Relaxed structures from a DFT study of the reaction In(CH3)3(g) → In(CH3)2* + CH3* (dissociative adsorption; In(CH3)2 goes to the As atom and CH3 to the Al atom) at two bonded surface atoms (bare Al and bare As) on clean AlAs(110)

They can include metastable forms and reference structures, such as a clean host or a free molecule. Learned potentials proposed many of the starting structures, and made any amorphous part.

A slab (Al30As30C3H21In), relaxed in r2SCAN+rVV10 with the first 24 atoms held:
85
Lattice="12.0183 0 0 0 11.331 0 0 0 27.5" pbc="T T F"
H 0 0.912 6
H 4.006 0.912 6
H 8.012 0.912 6
H 2.003 3.366 6.041
H 6.009 3.366 6.041
H 10.015 3.366 6.041
H 0 6.578 6
H 4.006 6.578 6
H 8.012 6.578 6
H 2.003 9.031 6.041
H 6.009 9.031 6.041
H 10.015 9.031 6.041
Al 0 0 7.29
Al 4.006 0 7.29
Al 8.012 0 7.29
As 2.003 4.249 7.29
As 6.009 4.249 7.29
As 10.015 4.249 7.29
Al 0 5.665 7.29
Al 4.006 5.665 7.29
Al 8.012 5.665 7.29
As 2.003 9.915 7.29
As 6.009 9.915 7.29
As 10.015 9.915 7.29
As -0.001 1.338 9.322
As 4.005 1.345 9.324
As 8.014 1.35 9.317
Al 1.997 2.753 9.26
Al 6.01 2.755 9.264
Al 10.021 2.756 9.264
As -0.001 7.017 9.311
As 4.008 7.015 9.31
As 8.011 7.01 9.317
Al 2.004 8.432 9.27
Al 6.012 8.432 9.27
Al 10.011 8.433 9.272
As 6.013 4.139 11.306
As 10.013 4.145 11.302
As 2 4.157 11.293
Al 4.017 5.57 11.265
Al 8.013 5.578 11.285
Al 12.006 5.581 11.273
As 2.002 9.831 11.293
As 6.016 9.841 11.294
As 10.009 9.837 11.294
Al 4.004 11.256 11.307
Al 8.016 11.272 11.303
Al 12.015 11.257 11.314
As 4.013 7.061 13.219
As 12.006 7.071 13.236
As 4.004 1.333 13.349
As 12.004 1.279 13.343
As 8.02 1.354 13.337
Al 1.966 2.7 13.299
As 8.025 7.037 13.266
Al 6.008 2.763 13.384
Al 10.053 2.755 13.37
Al 2 8.482 13.378
Al 6.025 8.466 13.361
Al 10.009 8.504 13.389
Al 8.019 5.218 14.832
Al 4.131 5.282 14.794
Al 11.905 5.294 14.819
Al 3.973 10.777 14.899
Al 8.029 10.806 14.884
As 2.01 4.213 15.31
Al 12.001 11.061 15.309
As 6.03 4.029 15.525
As 10.004 4.026 15.517
As 1.987 9.608 15.503
As 6.011 9.645 15.51
As 10.003 9.639 15.534
H 1.219 1.388 16.3
H 4.268 1.662 16.726
C 0.309 1.026 16.803
H 11.57 1.804 16.895
H 0.533 0.526 17.746
C 3.776 1.592 17.698
In 2.057 2.895 17.68
H 3.437 0.57 17.88
H 4.501 1.87 18.462
H 11.83 4.126 18.521
C 0.774 3.98 19.013
H 1.212 4.952 19.236
H 0.625 3.43 19.941
